Relaxed surfaces of RbO2Ti4N4Ta (P63/mmc)

Miller indices refer to the conventional cell with roughly a = 3.0 Å, c = 32.6 Å. A slab's termination, or an adsorbate's site, needn't be the most stable one. Unless it was free, the lattice is the bulk crystal's, which may come from another functional.

A (0001) slab (16 N, 8 O, 4 Rb, 4 Ta and 16 Ti atoms), relaxed in r2SCAN+rVV10 with the first 38 atoms held:
48
Lattice="3.0109 0 0 0 5.2151 0 0 0 48.7288" pbc="T T F"
N 0 0 12.359
N 1.505 2.608 12.359
Ti 0 1.738 13.522
Ti 1.505 4.346 13.522
N 1.505 0.869 14.817
N 0 3.477 14.817
Ta 0 0 16.157
Ta 1.505 2.608 16.157
N 1.505 0.869 17.497
N 0 3.477 17.497
Ti 0 1.738 18.793
Ti 1.505 4.346 18.793
N 0 0 19.956
N 1.505 2.608 19.956
Ti 1.505 0.869 21.123
Ti 0 3.477 21.123
O 0 1.738 22.265
O 1.505 4.346 22.265
Rb 0 0 24.364
Rb 1.505 2.608 24.364
O 1.505 0.869 26.464
O 0 3.477 26.464
Ti 0 1.738 27.606
Ti 1.505 4.346 27.606
N 0 0 28.773
N 1.505 2.608 28.773
Ti 1.505 0.869 29.936
Ti 0 3.477 29.936
N 0 1.738 31.231
N 1.505 4.346 31.231
Ta 0 0 32.572
Ta 1.505 2.608 32.572
N 0 1.738 33.912
N 1.505 4.346 33.912
Ti 1.505 0.869 35.207
Ti 0 3.477 35.207
N 0 0 36.37
N 1.505 2.608 36.37
Rb 0 0.005 8.032
O 0 1.726 10.096
O 1.505 4.358 10.076
Ti 0 3.46 11.149
Ti 1.505 0.885 11.179
Ti 0 1.722 37.55
Ti 1.505 4.362 37.58
O 1.505 0.882 38.633
O 0 3.465 38.653
Rb 1.505 2.602 40.697

A (0001) slab (8 N, 4 O, 2 Rb, 2 Ta and 8 Ti atoms), relaxed in r2SCAN+rVV10 with the first 17 atoms held:
24
Lattice="3.0109 0 0 -1.5055 2.6075 0 0 0 46.629" pbc="T T F"
N 0 1.738 12.717
Ta 0 0 14.057
N 0 1.738 15.398
Ti 1.505 0.869 16.693
N 0 0 17.856
Ti 0 1.738 19.023
O 1.505 0.869 20.165
Rb 0 0 22.265
O 0 1.738 24.364
Ti 1.505 0.869 25.506
N 0 0 26.673
Ti 0 1.738 27.836
N 1.505 0.869 29.132
Ta 0 0 30.472
N 1.505 0.869 31.812
Ti 0 1.738 33.107
N 0 0 34.27
O 1.505 0.869 8.081
Ti 0 1.738 8.996
N 0 0 10.252
Ti 1.505 0.869 11.44
Ti 1.505 0.869 35.417
O 0 1.738 36.618
Rb 0 0 38.539
